Relaxed crystal structures

Cr2(CN2)3 (R-3c), relaxed in r2SCAN:
{"group": "R-3c", "cell": {"a": 5.497, "c": 27.957}, "sites": [["Cr", "12c", 0, 0, 0.3348], ["C", "18e", 0.3165, 0, 0.25], ["N", "36f", 0.2874, 0.9522, 0.2929]]}
